Crystal record: Tl3F2Br (P-6m2)

Tl3F2Br was modelled from Tl3Cl2Br (P-6m2; itself a randomly generated crystal) by replacing Cl by F.

PBE: plane-wave DFT (VASP), gave the structure
PBE0@PBE: hybrid DFT (GPAW), at the PBE geometry
GLLB-SC: DFT with a model potential (GPAW), at the PBE geometry

A machine-learned potential finds that this structure, once disturbed, distorts and gains at least 54 meV per atom. The PBE0@PBE k-mesh misses a band edge, which was reached by a step of 0.74 eV along the PBE bands. Spin-orbit coupling is left out of the properties listed below, though the crystal holds Tl. The formation energy's elemental references include the Br2 molecule.

{"space_group": "P-6m2 (No. 187)", "abc_angstrom": [4.057, 4.057, 11.408], "angles": [90, 90, 120], "sites": [["F", "2h", 0.3333, 0.6667, 0.3481], ["Br", "1a", 0, 0, 0], ["Tl", "2i", 0.6667, 0.3333, 0.2017], ["Tl", "1f", 0.6667, 0.3333, 0.5]]}

Property | Method and value
Band gap (eV) | PBE gives 1.99, PBE0@PBE gives 3.53, GLLB-SC gives 3.86
Formation energy (eV/atom) | PBE gives −1.396
Volume per atom (Å³) | PBE gives 27.10
Harmonic-mean electron mass (m_e) | PBE gives 0.467, GLLB-SC gives 0.504
Harmonic-mean hole mass (m_e) | PBE gives 0.41, GLLB-SC gives 0.53
Mean electronic permittivity | PBE gives 4.66

In PBE the gap is indirect; the valence edge is mainly Br p, Tl s and F p; the conduction edge is mainly Tl p.

At 0 K, PBE finds it unstable, with imaginary vibration at the zone centre (down to 34i cm⁻¹).

Computing times, on virtual CPUs of a shared server
Method | k-points | One run
PBE (VASP) | 7×7×2 | not given
GLLB-SC (GPAW) | 7×7×2 | 32 s on 2 CPUs
PBE0@PBE (GPAW) | 4×4×1 | 33 s on 2 CPUs
One run is the wall time to compute the 6-atom cell from scratch, at fixed geometry with those k-points, plus any analysis of its bands, orbitals and charges, which differs between methods.